Relaxed structures: Im-3m Cr(110) on Fm-3m SrS(100)

3 cells of Cr(110) on 2 of SrS(100), with [1-10] along [011]; the film is strained by +2.1% and −3.8% in the plane and +0.9% along its normal. The learned potential PET-MAD placed the film on the substrate, for up to three pairs of terminations. DFT then relaxed up to 6 Å on each side of the interface, with the rest of the substrate held and the rest of the film rigid, and the same atoms of each slab alone.

The interface (Cr36S12Sr12), relaxed in r2SCAN+rVV10:
60
Lattice="4.2603 0 0 0 8.5205 0 0 0 43.2" pbc="T T F"
S 0.004 0.003 7.381
Sr 2.134 2.133 7.427
S 0.004 4.264 7.381
Sr 2.134 6.393 7.427
Sr 0.005 0.004 10.369
S 2.133 2.134 10.385
Sr 0.005 4.264 10.369
S 2.133 6.395 10.385
S 0 0 13.391
Sr 2.13 2.13 13.391
S 0 4.26 13.391
Sr 2.13 6.39 13.391
Sr 0 0 16.404
S 2.13 2.13 16.404
Sr 0 4.26 16.404
S 2.13 6.39 16.404
Sr 2.12 2.121 19.444
S 4.251 4.294 19.439
Sr 2.122 6.382 19.398
S 4.251 8.468 19.438
S 2.106 2.115 22.34
Sr 4.239 0.092 22.488
Sr 4.239 4.139 22.488
S 2.131 6.375 23.195
Cr 2.08 2.115 24.955
Cr 2.075 4.941 25.248
Cr 4.203 6.376 25.218
Cr 2.075 7.81 25.248
Cr 4.209 0.708 25.42
Cr 4.209 3.523 25.42
Cr 2.076 6.376 27.342
Cr 2.079 0.709 27.381
Cr 4.209 2.115 27.401
Cr 2.079 3.522 27.381
Cr 4.208 4.959 27.378
Cr 4.208 7.792 27.378
Cr 4.209 0.695 29.474
Cr 2.079 2.115 29.474
Cr 4.209 3.536 29.474
Cr 2.078 4.955 29.458
Cr 4.208 6.376 29.458
Cr 2.078 7.797 29.458
Cr 2.079 0.695 31.551
Cr 4.209 2.115 31.551
Cr 2.079 3.535 31.551
Cr 4.209 4.955 31.551
Cr 2.079 6.376 31.551
Cr 4.209 7.796 31.551
Cr 4.209 0.695 33.656
Cr 2.079 2.115 33.656
Cr 4.209 3.535 33.656
Cr 2.079 4.955 33.656
Cr 4.209 6.376 33.656
Cr 2.079 7.796 33.656
Cr 2.079 0.695 35.762
Cr 4.209 2.115 35.762
Cr 2.079 3.535 35.762
Cr 4.209 4.955 35.762
Cr 2.079 6.376 35.762
Cr 4.209 7.796 35.762

The strained slab of Im-3m Cr(110) alone (Cr36), relaxed in r2SCAN+rVV10:
36
Lattice="4.2603 0 0 0 8.5205 0 0 0 24" pbc="T T F"
Cr 4.206 0.696 6.766
Cr 2.076 2.116 6.766
Cr 4.206 3.536 6.766
Cr 2.076 4.956 6.766
Cr 4.206 6.377 6.766
Cr 2.076 7.797 6.766
Cr 2.076 0.696 8.863
Cr 4.206 2.116 8.863
Cr 2.076 3.537 8.863
Cr 4.206 4.956 8.863
Cr 2.076 6.377 8.863
Cr 4.206 7.797 8.863
Cr 4.206 0.696 10.956
Cr 2.076 2.116 10.956
Cr 4.206 3.537 10.956
Cr 2.076 4.957 10.956
Cr 4.206 6.377 10.956
Cr 2.076 7.797 10.956
Cr 2.076 0.696 13.053
Cr 4.206 2.116 13.053
Cr 2.076 3.537 13.053
Cr 4.206 4.957 13.053
Cr 2.076 6.377 13.053
Cr 4.206 7.797 13.053
Cr 4.206 0.696 15.158
Cr 2.076 2.116 15.158
Cr 4.206 3.537 15.158
Cr 2.076 4.957 15.158
Cr 4.206 6.377 15.158
Cr 2.076 7.797 15.158
Cr 2.076 0.696 17.264
Cr 4.206 2.116 17.264
Cr 2.076 3.537 17.264
Cr 4.206 4.957 17.264
Cr 2.076 6.377 17.264
Cr 4.206 7.797 17.264
